Relaxed structures from a DFT study of Cd on Al's site in InAl7N8 (Cm)

They can include metastable forms and reference structures, such as a clean host or a free molecule. Learned potentials proposed many of the starting structures, and made any amorphous part.

A periodic cell (Al27CdIn4N32, charge -1), relaxed in r2SCAN:
64
Lattice="-5.0701 6.3149 5.4776 5.0701 6.3149 -5.4776 -5.1002 6.3149 -5.4806" pbc="T T T"
Al 0.013 11.025 -8.203
N -0.742 9.482 -7.441
Al -2.639 9.446 -7.323
Cd -2.501 12.63 -7.334
N -0.278 12.63 -7.276
Al -2.64 15.815 -7.323
N -3.003 6.316 -5.476
In 5.057 6.316 -5.478
N -3.175 9.477 -5.456
In -0.003 9.481 -5.488
N 2.102 9.508 -5.497
N -3.175 15.783 -5.456
Al -0.035 6.315 -5.445
N 1.915 6.316 -5.447
Al -5.125 9.476 -5.442
Al -5.125 15.785 -5.442
N -3.06 12.63 -5.208
N -0.694 7.786 -4.502
Al -2.555 7.896 -4.547
Al 2.523 7.934 -4.544
N -5.758 8.006 -4.459
N -5.759 10.932 -4.458
Al -2.556 11.042 -4.474
N -0.665 11.16 -4.455
Al -2.556 14.219 -4.475
N -5.759 14.329 -4.458
N -5.758 17.254 -4.459
N 1.782 4.525 -2.857
N 1.782 8.106 -2.857
Al -0.058 4.725 -2.751
Al -0.058 7.905 -2.751
N -3.147 4.695 -2.743
Al -5.057 7.92 -2.725
N -3.147 7.936 -2.743
Al -5.106 11.029 -2.72
N -3.198 11.015 -2.669
Al -0.017 11.072 -2.713
Al -5.106 14.232 -2.721
N -3.198 14.246 -2.67
N -0.727 6.315 -1.98
N -5.812 9.464 -1.963
N -0.733 12.631 -1.957
N -0.6 3.139 -1.803
Al -2.498 3.164 -1.825
Al -2.648 6.315 -1.833
Al -2.498 9.467 -1.825
N -0.6 9.492 -1.803
Al -7.589 12.63 -1.821
N -5.667 12.63 -1.82
Al -2.621 12.631 -1.823
In -0.011 6.315 -0.013
N -2.968 9.438 -0.02
In -5.073 9.464 -0.01
Al -5.059 6.316 0.061
N -3.11 6.316 0.056
Al -7.625 11.05 0.93
Al -2.547 11.012 0.933
Al -2.527 4.738 0.967
N -5.735 7.786 1.023
Al -2.527 7.893 0.968
N -5.764 11.16 0.975
N -3.175 4.79 2.772
N -3.175 7.842 2.773
Al -5.087 7.874 2.764

A periodic cell (Al27CdIn4N32, charge +1), relaxed in r2SCAN:
64
Lattice="-5.0701 6.3149 5.4776 5.0701 6.3149 -5.4776 -5.1002 6.3149 -5.4806" pbc="T T T"
Al -0.005 11.001 -8.231
N -0.736 9.473 -7.45
Al -2.635 9.431 -7.326
Cd -2.529 12.63 -7.314
N -0.326 12.63 -7.283
Al -2.635 15.829 -7.326
Al -0.034 6.315 -5.46
N 1.914 6.315 -5.455
N -3.173 9.474 -5.464
In -0.001 9.477 -5.501
N 2.117 9.509 -5.501
N -3.172 15.786 -5.463
N -3.024 12.63 -5.181
Al -2.56 7.895 -4.559
Al 2.524 7.921 -4.563
N -0.685 7.787 -4.504
N -5.757 8.004 -4.48
N -5.739 10.941 -4.481
Al -2.546 11.001 -4.462
N -0.658 11.155 -4.471
N -5.739 14.319 -4.481
Al -2.546 14.259 -4.462
N -5.758 17.256 -4.48
N 1.812 4.537 -2.852
N 1.812 8.093 -2.852
Al -0.052 4.724 -2.763
Al -5.076 7.945 -2.753
Al -0.051 7.906 -2.763
N -3.158 4.717 -2.744
N -3.158 7.913 -2.744
Al -5.101 11.038 -2.726
N -3.192 11.009 -2.677
Al -0.013 11.075 -2.723
Al -5.101 14.222 -2.726
N -3.192 14.251 -2.676
N -0.707 6.315 -1.99
N -5.807 9.472 -1.973
N -0.728 12.63 -1.971
N -0.588 3.148 -1.82
Al -2.502 3.169 -1.834
Al -2.614 6.315 -1.843
Al -2.502 9.462 -1.835
N -0.588 9.482 -1.819
Al -7.582 12.63 -1.838
N -5.663 12.63 -1.831
Al -2.617 12.63 -1.828
Al -0.021 3.157 0.022
N -3.115 6.315 0.026
In 0 6.314 -0.036
N -2.953 9.436 -0.024
In -5.07 9.469 -0.025
Al -0.02 9.474 0.022
N -8.057 12.631 -0.01
In -0.005 12.63 -0.018
Al -5.054 6.315 0.075
Al -2.546 11.024 0.914
Al -7.631 11.051 0.918
Al -2.53 4.748 0.957
N -5.728 7.79 1.007
Al -2.53 7.883 0.957
N -5.756 11.158 0.973
N -3.168 4.789 2.757
N -3.168 7.842 2.757
Al -5.083 7.869 2.755

A periodic cell (Al27CdIn4N32, charge +1, atomic moments summing to 1.5 μB), relaxed in r2SCAN:
64
Lattice="-5.0701 6.3149 5.4776 5.0701 6.3149 -5.4776 -5.1002 6.3149 -5.4806" pbc="T T T"
Al 0.009 11.005 -8.219
N -0.741 9.481 -7.443
Al -2.623 9.432 -7.298
Cd -2.526 12.63 -7.301
N -0.327 12.63 -7.265
Al -2.623 15.829 -7.298
Al -0.04 6.315 -5.454
N -3.176 9.479 -5.453
In -0.007 9.481 -5.491
N 2.103 9.508 -5.491
N -3.176 15.782 -5.453
N 1.908 6.316 -5.446
Al -5.122 9.47 -5.447
Al -5.122 15.791 -5.447
N -3.041 12.631 -5.197
Al 2.533 7.923 -4.578
N -0.694 7.787 -4.503
Al -2.562 7.89 -4.55
N -5.76 8.003 -4.463
N -5.746 10.937 -4.463
N -0.667 11.158 -4.459
N -5.746 14.324 -4.463
N -5.761 17.258 -4.463
Al -2.547 11.008 -4.449
Al -2.547 14.254 -4.449
N 1.787 4.541 -2.859
N 1.787 8.091 -2.859
Al -0.085 4.724 -2.759
Al -0.085 7.907 -2.759
N -3.155 4.714 -2.733
Al -5.061 7.941 -2.742
N -3.155 7.917 -2.733
Al -5.102 11.034 -2.715
N -3.197 11.013 -2.666
Al -0.025 11.075 -2.713
Al -5.102 14.226 -2.715
N -3.197 14.247 -2.666
N -0.706 6.315 -1.975
N -5.811 9.465 -1.965
N -0.731 12.63 -1.956
N -0.592 3.147 -1.808
Al -2.502 3.167 -1.823
Al -2.617 6.316 -1.83
Al -2.502 9.464 -1.823
N -0.592 9.484 -1.808
Al -7.58 12.63 -1.818
N -5.667 12.63 -1.824
Al -2.616 12.63 -1.819
N -3.113 6.316 0.042
In -0.026 6.316 -0.012
N -2.968 9.438 -0.013
In -5.078 9.465 -0.013
N -8.07 12.631 -0.005
In -0.004 12.63 -0.007
Al -5.048 6.315 0.087
Al -2.538 11.023 0.899
Al -7.632 11.056 0.928
Al -2.528 4.742 0.959
N -5.737 7.788 1.019
Al -2.528 7.889 0.959
N -5.764 11.159 0.974
N -3.178 4.78 2.76
Al -5.095 7.871 2.764
N -3.178 7.851 2.76

A periodic cell (Al27CdIn4N32, charge +3), relaxed in r2SCAN:
64
Lattice="-5.0701 6.3149 5.4776 5.0701 6.3149 -5.4776 -5.1002 6.3149 -5.4806" pbc="T T T"
Al 0.024 11.022 -8.196
N -0.76 9.499 -7.428
Cd -2.273 13.026 -7.423
N -0.23 12.636 -7.255
Al -2.586 9.28 -7.118
N -3.367 11.627 -6.105
Al -0.025 6.324 -5.456
In -5.039 6.365 -5.488
N 1.922 6.352 -5.499
In 0.02 9.485 -5.471
N 2.114 9.54 -5.492
Al -5.103 15.818 -5.467
N -3.158 15.82 -5.486
Al -5.124 9.416 -5.402
N -3.196 9.217 -5.344
Al 2.518 7.964 -4.577
Al -2.504 7.765 -4.474
N -0.657 7.778 -4.503
Al -2.539 10.762 -4.512
N -5.709 10.945 -4.483
N -0.726 11.178 -4.483
N -5.702 14.363 -4.462
N -5.751 17.29 -4.453
N -5.789 7.98 -4.429
Al -2.471 14.556 -4.342
N 1.737 8.182 -2.887
N -3.184 11.051 -2.755
N -3.128 4.705 -2.74
N -3.137 7.935 -2.708
Al -0.096 7.947 -2.75
Al -5.005 7.962 -2.742
Al -5.092 11.06 -2.73
Al -0.028 11.102 -2.731
Al -5.113 14.246 -2.703
N -3.198 14.268 -2.693
Al -0.238 4.809 -2.65
N -0.804 6.401 -1.963
N -5.805 9.49 -1.978
N -0.713 12.655 -1.953
Al -2.492 9.474 -1.858
Al -7.702 9.588 -1.89
Al -2.586 12.654 -1.895
N -0.58 3.147 -1.793
Al -2.501 3.199 -1.788
N 1.557 4.671 -1.766
Al -2.693 6.346 -1.793
N -0.604 9.537 -1.799
Al -7.573 12.634 -1.841
N -5.653 12.647 -1.829
In -0.112 6.366 -0.027
In -5.065 9.474 -0.037
N -2.964 9.472 -0.011
N -8.022 12.578 -0.015
Al -5.026 6.305 0.081
N -3.103 6.353 0.086
Al -2.394 11.096 0.554
Al -7.573 11.081 0.946
Al -2.509 4.768 0.961
N -5.785 7.778 0.997
Al -2.503 7.927 0.977
N -5.672 11.157 1.032
N -3.182 4.833 2.734
Al -5.074 7.88 2.765
N -3.17 7.896 2.759

A periodic cell (Al27CdIn4N32, charge +3, atomic moments summing to 1.3 μB), relaxed in r2SCAN:
64
Lattice="-5.0701 6.3149 5.4776 5.0701 6.3149 -5.4776 -5.1002 6.3149 -5.4806" pbc="T T T"
Al 0.025 10.812 -8.381
N -0.359 12.629 -7.798
N -0.768 9.469 -7.431
Al -2.655 9.443 -7.315
Al -2.655 15.816 -7.316
Cd -2.946 12.629 -7.197
N -0.802 12.633 -6.641
N -3.048 6.315 -5.476
In 5.02 6.314 -5.453
In -0.026 9.495 -5.485
Al -0.061 6.313 -5.426
N 1.882 6.316 -5.43
N -3.211 9.462 -5.448
N 2.064 9.511 -5.448
N -3.211 15.797 -5.448
Al -2.571 7.846 -4.552
N -0.725 7.798 -4.503
Al 2.486 7.914 -4.532
N -5.806 8.052 -4.539
N -5.808 17.208 -4.539
N -5.752 10.945 -4.434
N -5.753 14.315 -4.436
Al -2.529 10.746 -4.313
N -0.746 11.117 -4.342
Al -2.53 14.512 -4.312
Al -5.045 8.132 -2.902
N 1.755 4.535 -2.818
Al -0.103 4.697 -2.768
Al -0.103 7.932 -2.768
N 1.754 8.095 -2.817
N -3.189 4.696 -2.726
N -3.189 7.933 -2.727
N -3.244 11.024 -2.65
Al -5.151 11.067 -2.671
Al -5.152 14.192 -2.673
Al -0.045 11.039 -2.604
N -3.245 14.236 -2.649
N -0.741 6.314 -1.987
N -5.838 9.476 -1.953
N -0.754 12.63 -1.935
Al -2.535 3.178 -1.754
N -0.652 3.173 -1.786
Al -2.665 6.315 -1.831
Al -2.536 9.452 -1.755
N -0.652 9.456 -1.786
Al -7.625 12.63 -1.807
N -5.707 12.63 -1.79
Al -2.629 12.63 -1.781
Al -0.062 3.191 0.003
In -0.163 6.316 -0.002
In -5.095 9.449 -0.008
N -3.006 9.433 0.029
Al -0.062 9.44 0.003
N -3.161 6.314 0.077
Al -5.021 6.315 0.497
Al -2.586 11.03 0.944
Al -7.643 11.098 0.926
Al -2.559 4.715 1.015
Al -2.56 7.914 1.014
N -5.797 11.145 0.976
N -5.818 7.828 1.137
N -3.211 4.78 2.798
N -3.21 7.85 2.797
Al -5.114 7.905 2.873

A periodic cell (Al27CdIn4N32, atomic moments summing to 0.7 μB), relaxed in r2SCAN:
64
Lattice="-5.0701 6.3149 5.4776 5.0701 6.3149 -5.4776 -5.1002 6.3149 -5.4806" pbc="T T T"
Al -0.002 11.003 -8.215
N -0.743 9.474 -7.439
Al -2.639 9.437 -7.322
Cd -2.539 12.63 -7.328
N -0.317 12.63 -7.262
Al -2.64 15.824 -7.322
N -3.004 6.316 -5.481
N -3.176 9.474 -5.456
In 0 9.475 -5.487
N 2.107 9.509 -5.494
N -3.177 15.787 -5.455
Al -0.039 6.315 -5.445
N 1.911 6.316 -5.446
Al -5.127 9.472 -5.448
Al -5.127 15.789 -5.447
N -3.032 12.631 -5.185
Al 2.521 7.929 -4.55
N -0.699 7.787 -4.498
Al -2.563 7.889 -4.548
N -5.762 8.006 -4.464
N -5.745 10.942 -4.468
Al -2.546 11.007 -4.458
N -0.664 11.156 -4.459
N -5.745 14.319 -4.468
Al -2.546 14.254 -4.458
N -5.762 17.255 -4.464
N 1.797 4.533 -2.848
Al -0.053 4.719 -2.758
Al -0.053 7.912 -2.758
N 1.797 8.098 -2.848
N -3.162 4.715 -2.733
Al -5.073 7.943 -2.737
N -3.162 7.917 -2.733
Al -5.106 11.035 -2.718
N -3.198 11.013 -2.671
Al -0.015 11.072 -2.714
Al -5.106 14.226 -2.718
N -3.198 14.249 -2.671
N -0.707 6.316 -1.987
N -5.814 9.472 -1.962
N -0.734 12.63 -1.964
N -0.599 3.144 -1.809
Al -2.503 3.168 -1.821
Al -2.613 6.316 -1.832
Al -2.504 9.463 -1.821
N -0.599 9.487 -1.809
Al -7.588 12.63 -1.824
N -5.667 12.63 -1.819
Al -2.62 12.631 -1.819
N -3.11 6.316 0.041
In -0.012 6.315 -0.028
N -2.964 9.437 -0.016
In -5.07 9.471 -0.01
In -0.012 12.631 -0.007
Al -5.049 6.315 0.09
Al -2.549 11.017 0.927
Al -7.633 11.057 0.929
Al -2.528 4.741 0.966
N -5.734 7.789 1.019
Al -2.528 7.891 0.966
N -5.769 11.159 0.98
N -3.173 4.79 2.767
N -3.173 7.841 2.767
Al -5.085 7.873 2.764

A periodic cell (Al27CdIn4N32, charge +2, atomic moments summing to 0.7 μB), relaxed in r2SCAN:
64
Lattice="-5.0701 6.3149 5.4776 5.0701 6.3149 -5.4776 -5.1002 6.3149 -5.4806" pbc="T T T"
Al 0.028 11.017 -8.193
Cd -2.267 12.979 -7.494
N -0.753 9.49 -7.431
N -0.205 12.638 -7.267
Al -2.601 9.343 -7.136
N -3.314 11.706 -6.071
In -5.046 6.361 -5.485
N 1.923 6.352 -5.492
In 0.006 9.48 -5.469
N 2.097 9.543 -5.502
Al -5.109 15.811 -5.463
N -3.159 15.82 -5.48
Al -0.026 6.321 -5.444
N -3.197 9.229 -5.357
Al -5.125 9.436 -5.418
Al 2.516 7.979 -4.579
Al -2.509 7.78 -4.479
N -0.662 7.774 -4.495
Al -2.556 10.799 -4.547
N -5.741 10.94 -4.475
N -0.723 11.174 -4.476
N -5.703 14.347 -4.468
N -5.751 17.284 -4.451
N -5.785 7.99 -4.435
Al -2.483 14.524 -4.362
N 1.737 8.193 -2.892
N -3.19 11.052 -2.762
N -3.134 4.696 -2.743
N -3.133 7.944 -2.708
Al -0.094 7.935 -2.74
Al -5.003 7.963 -2.742
Al -5.104 11.053 -2.737
Al -0.026 11.098 -2.73
Al -5.119 14.237 -2.706
N -3.207 14.25 -2.705
Al -0.176 4.792 -2.609
N -0.812 6.39 -1.958
N -5.803 9.486 -1.967
N -0.716 12.649 -1.951
Al -2.492 9.485 -1.858
Al -7.702 9.579 -1.884
Al -2.591 12.645 -1.89
N -0.613 3.129 -1.796
Al -2.503 3.189 -1.798
N 1.62 4.725 -1.837
Al -2.7 6.34 -1.794
N -0.606 9.535 -1.797
Al -7.578 12.645 -1.833
N -5.658 12.64 -1.819
In -0.068 6.339 -0.03
In -5.067 9.47 -0.024
N -2.963 9.473 -0.004
N -8.023 12.576 -0.003
Al -5.036 6.3 0.073
N -3.115 6.351 0.09
Al -2.412 11.095 0.608
Al -2.517 4.766 0.964
N -5.788 7.77 0.998
Al -2.499 7.917 0.977
Al -7.56 11.076 0.96
N -5.657 11.154 1.056
N -3.184 4.835 2.748
Al -5.085 7.885 2.771
N -3.172 7.91 2.762

A periodic cell (Al27CdIn4N32, charge -1), relaxed in r2SCAN:
64
Lattice="-5.0701 6.3149 5.4776 5.0701 6.3149 -5.4776 -5.1002 6.3149 -5.4806" pbc="T T T"
Al -0.036 11.038 -8.203
N -0.747 9.475 -7.448
Al -2.645 9.511 -7.333
Al -2.521 12.627 -7.29
N -0.619 12.606 -7.278
Al -2.632 15.793 -7.289
N -3.284 9.715 -5.592
In 0.01 9.491 -5.504
N 2.13 9.477 -5.49
In -5.09 12.626 -5.482
N -2.987 12.667 -5.464
Al -0.041 12.623 -5.435
N -3.18 15.748 -5.44
Al -5.122 15.785 -5.432
N -0.355 7.764 -4.468
Cd -2.555 7.927 -4.5
Al 2.515 7.891 -4.523
N -5.75 8.015 -4.458
N -5.778 10.958 -4.455
Al -2.571 11.082 -4.541
N -0.689 11.154 -4.468
Al -2.547 14.211 -4.519
N -5.763 14.313 -4.465
N -5.749 17.256 -4.462
N -3.192 4.722 -2.712
Al -0.027 4.765 -2.736
N 1.885 4.789 -2.746
Al -5.139 7.916 -2.682
Al 0.032 7.87 -2.701
N 1.941 7.875 -2.681
Al -5.108 11.031 -2.726
N -3.192 11.027 -2.715
Al -0.029 11.059 -2.727
Al -5.113 14.224 -2.723
N -3.196 14.225 -2.714
N -3.294 7.921 -2.418
N -0.73 6.319 -1.952
N -0.725 12.63 -1.979
N -5.829 9.497 -1.942
Al -7.597 12.594 -1.865
Al -2.507 3.158 -1.837
N -0.603 3.159 -1.847
Al -2.625 6.312 -1.779
Al -2.51 9.476 -1.775
N -0.581 9.466 -1.805
N -5.664 12.628 -1.829
Al -2.601 12.625 -1.839
N -8.11 12.406 -0.13
Al -0.055 3.191 0.019
In -5.059 9.468 -0.008
Al -5.06 12.603 0.017
N -3.108 12.608 0.001
N -3.165 6.294 0.071
N -2.957 9.49 0.058
Al -7.625 11.014 0.941
Al -2.542 4.72 0.957
N -5.737 7.784 1.008
Al -2.539 7.891 0.965
Al -2.516 11.066 0.957
N -5.743 11.154 1.001
N -3.195 4.72 2.732
Al -5.09 7.876 2.751
N -3.177 7.878 2.769
In -5.068 6.32 5.465

A periodic cell (Al27CdIn4N32, charge +1), relaxed in r2SCAN:
64
Lattice="-5.0701 6.3149 5.4776 5.0701 6.3149 -5.4776 -5.1002 6.3149 -5.4806" pbc="T T T"
Al -0.028 11.031 -8.189
N -0.742 9.463 -7.436
Al -2.638 9.493 -7.342
Al -2.52 12.618 -7.286
N -0.602 12.61 -7.275
Al -2.626 15.792 -7.285
N -3.281 9.683 -5.573
In -0.016 9.471 -5.492
N 2.104 9.453 -5.471
In -5.097 12.617 -5.467
N -2.992 12.647 -5.462
Al -0.037 12.616 -5.426
Al -5.118 15.776 -5.431
N -3.176 15.754 -5.439
Cd -2.565 7.905 -4.502
Al 2.53 7.874 -4.512
N -5.739 8.01 -4.455
N -5.794 10.937 -4.453
Al -2.56 11.079 -4.512
N -0.682 11.139 -4.458
Al -2.549 14.205 -4.503
N -5.758 14.308 -4.458
N -5.735 17.256 -4.456
N -0.399 7.707 -4.442
N -3.184 4.719 -2.707
Al -0.023 4.753 -2.724
N 1.892 4.778 -2.729
Al -5.138 7.917 -2.679
Al 0.032 7.859 -2.652
N 1.939 7.87 -2.688
Al -5.103 11.018 -2.723
N -3.186 11.021 -2.705
Al -0.024 11.053 -2.715
Al -5.102 14.216 -2.721
N -3.192 14.216 -2.707
N -3.265 7.923 -2.439
N -0.712 12.622 -1.961
N -0.725 6.305 -1.941
N -5.822 9.485 -1.94
Al -7.576 12.591 -1.903
Al -2.519 3.144 -1.835
N -0.61 3.151 -1.832
Al -2.612 6.295 -1.768
Al -2.498 9.488 -1.759
N -0.576 9.459 -1.8
N -5.656 12.618 -1.825
Al -2.598 12.623 -1.833
N -8.084 12.398 -0.141
In 0.004 0.006 -0.005
Al -0.064 3.187 0.009
In -5.056 9.444 -0.001
Al -5.036 12.555 -0.001
N -3.104 12.609 0.014
N -3.164 6.295 0.071
N -2.952 9.485 0.063
Al -2.56 4.72 0.962
N -5.744 7.77 1.018
Al -2.535 7.889 0.968
Al -7.597 10.986 0.97
N -5.728 11.137 1.007
Al -2.521 11.059 0.968
N -3.191 4.719 2.746
Al -5.091 7.869 2.757
N -3.173 7.869 2.774

A periodic cell (Al27CdIn4N32, atomic moments summing to 0.7 μB), relaxed in r2SCAN:
64
Lattice="-5.0701 6.3149 5.4776 5.0701 6.3149 -5.4776 -5.1002 6.3149 -5.4806" pbc="T T T"
Al -0.035 11.045 -8.203
N -0.744 9.475 -7.453
Al -2.643 9.511 -7.343
Al -2.526 12.628 -7.292
N -0.617 12.615 -7.28
Al -2.632 15.794 -7.292
N -3.278 9.704 -5.59
In -0.012 9.492 -5.508
N 2.105 9.464 -5.478
In -5.095 12.622 -5.475
N -2.993 12.67 -5.468
Al -0.045 12.626 -5.433
Al -5.125 15.786 -5.436
N -3.183 15.761 -5.445
N -0.391 7.73 -4.466
Cd -2.583 7.935 -4.502
Al 2.535 7.887 -4.52
N -5.738 8.02 -4.458
N -5.79 10.952 -4.457
Al -2.574 11.091 -4.536
N -0.692 11.151 -4.466
Al -2.548 14.214 -4.519
N -5.764 14.318 -4.467
N -5.739 17.268 -4.469
N -3.191 4.723 -2.707
Al -0.023 4.761 -2.729
N 1.889 4.79 -2.744
Al -5.138 7.92 -2.679
Al 0.02 7.864 -2.671
N 1.926 7.878 -2.698
Al -5.105 11.025 -2.73
N -3.188 11.032 -2.714
Al -0.029 11.059 -2.726
Al -5.106 14.225 -2.731
N -3.193 14.229 -2.716
N -3.278 7.923 -2.434
N -0.735 6.313 -1.95
N -0.714 12.63 -1.968
N -5.83 9.494 -1.944
Al -7.578 12.601 -1.899
Al -2.512 3.155 -1.834
N -0.606 3.159 -1.836
Al -2.624 6.308 -1.771
Al -2.51 9.486 -1.771
N -0.584 9.467 -1.809
N -5.657 12.627 -1.833
Al -2.599 12.632 -1.842
N -8.076 12.403 -0.137
In 0.003 0.018 -0.006
Al -0.055 3.198 0.015
In -5.057 9.457 -0.008
Al -5.045 12.566 -0.002
N -3.108 12.62 0.004
N -3.171 6.294 0.072
N -2.955 9.496 0.057
Al -2.553 4.723 0.959
N -5.741 7.782 1.015
Al -2.54 7.895 0.959
Al -7.604 10.991 0.965
N -5.735 11.149 1.006
Al -2.517 11.069 0.959
N -3.196 4.727 2.742
Al -5.089 7.879 2.754
N -3.174 7.88 2.768

A periodic cell (Al27CdIn4N32, charge -1), relaxed in r2SCAN:
64
Lattice="-5.0701 6.3149 5.4776 5.0701 6.3149 -5.4776 -5.1002 6.3149 -5.4806" pbc="T T T"
Al -0.043 10.998 -8.186
N -0.749 9.431 -7.456
Al -2.627 9.467 -7.318
Al -2.535 12.599 -7.28
Al -2.673 15.816 -7.285
N -0.686 12.382 -7.146
N -2.966 6.32 -5.477
Al -0.035 6.31 -5.459
N -3.164 9.47 -5.46
In -0.027 9.501 -5.509
N 2.067 9.502 -5.486
In -5.096 12.635 -5.471
N -3.004 12.63 -5.441
Al -0.047 12.59 -5.41
Al -5.122 15.794 -5.42
N -3.194 15.791 -5.419
Al 2.496 7.9 -4.555
N -0.611 7.791 -4.493
Al -2.487 7.895 -4.535
N -5.755 10.941 -4.47
Al -2.56 11.047 -4.512
Al -2.552 14.21 -4.522
N -5.768 14.322 -4.466
N -5.759 17.265 -4.459
N -0.693 11.137 -4.423
N -3.189 4.727 -2.714
N 1.886 4.738 -2.724
Al -0.011 4.755 -2.738
Cd -5.076 7.892 -2.698
N -2.88 7.917 -2.714
Al -0.027 7.876 -2.723
N 1.904 7.873 -2.707
N -3.194 11.03 -2.703
Al -5.115 11.072 -2.717
Al -0.02 11.074 -2.71
Al -5.101 14.222 -2.732
N -3.186 14.228 -2.712
N -0.73 12.626 -1.974
N -0.59 3.176 -1.858
N -0.671 6.296 -1.946
Al -2.506 3.166 -1.827
Al -2.555 6.31 -1.824
Al -2.45 9.485 -1.815
N -0.532 9.491 -1.787
N -5.93 9.713 -1.842
Al -7.587 12.633 -1.835
Al -2.608 12.629 -1.823
N -5.671 12.669 -1.829
Al -0.027 3.173 -0.008
N -3.151 6.315 0.027
In -5.075 9.482 0.001
N -2.96 9.476 0.008
In -10.151 12.626 -0.022
N -3.174 12.611 0.015
N -0.76 1.707 0.761
Al -2.537 4.733 0.957
N -5.742 7.778 1.005
Al -2.543 7.894 0.952
Al -7.614 11.058 0.957
Al -2.537 11.056 0.956
N -5.744 11.179 1.019
N -3.2 4.781 2.752
Al -5.103 7.876 2.752
N -3.189 7.875 2.759

A periodic cell (Al27CdIn4N32, charge +1, atomic moments summing to 1.5 μB), relaxed in r2SCAN:
64
Lattice="-5.0701 6.3149 5.4776 5.0701 6.3149 -5.4776 -5.1002 6.3149 -5.4806" pbc="T T T"
Al -0.039 10.973 -8.188
N -0.747 9.426 -7.443
Al -2.626 9.463 -7.319
Al -2.547 12.592 -7.284
Al -2.713 15.81 -7.292
N -0.664 12.392 -7.142
N -2.973 6.32 -5.476
Al -0.033 6.312 -5.464
N 1.904 6.306 -5.456
N -3.167 9.474 -5.459
In -0.027 9.506 -5.501
N 2.079 9.494 -5.478
N -2.996 12.627 -5.452
Al -0.037 12.587 -5.385
Al -5.121 15.793 -5.416
N -3.184 15.79 -5.432
Al -2.49 7.9 -4.575
N -0.616 7.791 -4.482
Al 2.458 7.901 -4.541
N -5.752 10.956 -4.485
Al -2.557 11.047 -4.513
Al -2.554 14.209 -4.519
N -5.762 14.324 -4.465
N -5.759 17.271 -4.456
N -0.688 11.138 -4.413
Al -5.095 11.107 -2.754
N -3.192 4.716 -2.718
Al -0.017 4.748 -2.745
N 1.886 4.741 -2.721
Cd -5.096 7.854 -2.684
N -2.888 7.904 -2.718
Al -0.012 7.876 -2.722
N 1.916 7.867 -2.702
N -3.192 11.029 -2.704
Al -0.017 11.076 -2.702
Al -5.099 14.219 -2.73
N -3.19 14.224 -2.714
N -0.689 6.304 -1.964
N -0.727 12.64 -1.954
N -0.593 3.175 -1.854
N -5.917 9.699 -1.881
Al -2.511 3.154 -1.834
Al -2.57 6.266 -1.801
Al -2.441 9.513 -1.802
N -0.532 9.481 -1.79
Al -7.592 12.639 -1.838
Al -2.613 12.637 -1.822
N -5.674 12.654 -1.823
Al -0.009 3.218 -0.031
N -3.154 6.316 0.032
In 0.002 6.339 -0.006
In -5.067 9.469 0.012
N -2.963 9.474 0.006
In -10.146 12.622 -0.012
N -0.75 1.744 0.796
Al -2.538 4.741 0.96
N -5.744 7.779 1.006
Al -2.54 7.893 0.959
Al -7.625 11.053 0.953
Al -2.538 11.056 0.957
N -5.747 11.17 0.998
N -3.191 4.775 2.76
Al -5.096 7.884 2.752
N -3.188 7.876 2.76

A periodic cell (Al27CdIn4N32, charge +3), relaxed in r2SCAN:
64
Lattice="-5.0701 6.3149 5.4776 5.0701 6.3149 -5.4776 -5.1002 6.3149 -5.4806" pbc="T T T"
Al -0.084 11.036 -8.226
N -0.764 9.456 -7.489
Al -2.637 9.495 -7.437
Al 2.537 9.394 -7.331
Al -2.565 12.574 -7.272
N -0.678 12.496 -7.226
Al -2.72 15.823 -7.25
N -3.147 9.542 -5.58
In -0.032 9.606 -5.566
N 2.098 9.417 -5.474
In -5.116 12.649 -5.455
N -3.035 12.633 -5.462
Al -0.078 12.625 -5.44
Al -5.13 15.811 -5.41
N -3.225 15.787 -5.423
Al -2.386 7.957 -4.99
Al 1.968 7.823 -4.567
N -0.583 7.807 -4.524
N -5.758 10.876 -4.496
Al -2.559 11.083 -4.541
Al -2.582 14.208 -4.535
N -5.804 14.333 -4.485
N -5.788 17.317 -4.512
N -0.708 11.171 -4.425
Cd -5.727 7.938 -3.193
N -3.399 8.235 -3.214
Al -0.054 4.739 -2.794
N 1.835 4.765 -2.751
Al -5.14 14.22 -2.753
N -3.227 4.665 -2.711
Al -0.099 7.875 -2.693
N 1.844 7.86 -2.696
N -3.219 11.035 -2.732
Al -5.147 11.053 -2.734
Al -0.03 11.108 -2.707
N -3.234 14.208 -2.737
N -3.037 7.659 -2.278
N -0.757 6.286 -1.961
N -0.622 3.151 -1.861
N -5.946 9.628 -1.929
Al -7.646 12.608 -1.887
N -5.727 12.644 -1.864
Al -2.642 12.67 -1.854
N -0.757 12.651 -1.91
N -0.59 9.486 -1.808
Al -2.535 5.933 -1.577
Al -2.381 9.828 -1.623
Al 0.052 3.272 -0.124
In -5.145 9.432 -0.055
N -3.02 9.458 0.03
Al -5.189 12.548 -0.045
N -8.095 12.644 -0.029
N -3.244 12.557 -0.033
In -0.077 0.185 0.071
N -3.173 6.222 0.119
Al -7.67 11.052 0.943
Al -2.548 4.651 1.027
N -5.776 7.771 1.003
Al -2.568 7.861 0.959
N -5.804 11.145 0.976
Al -2.571 11.063 0.971
Al -5.115 7.864 2.727
N -3.213 7.871 2.746
N -3.232 4.737 2.773
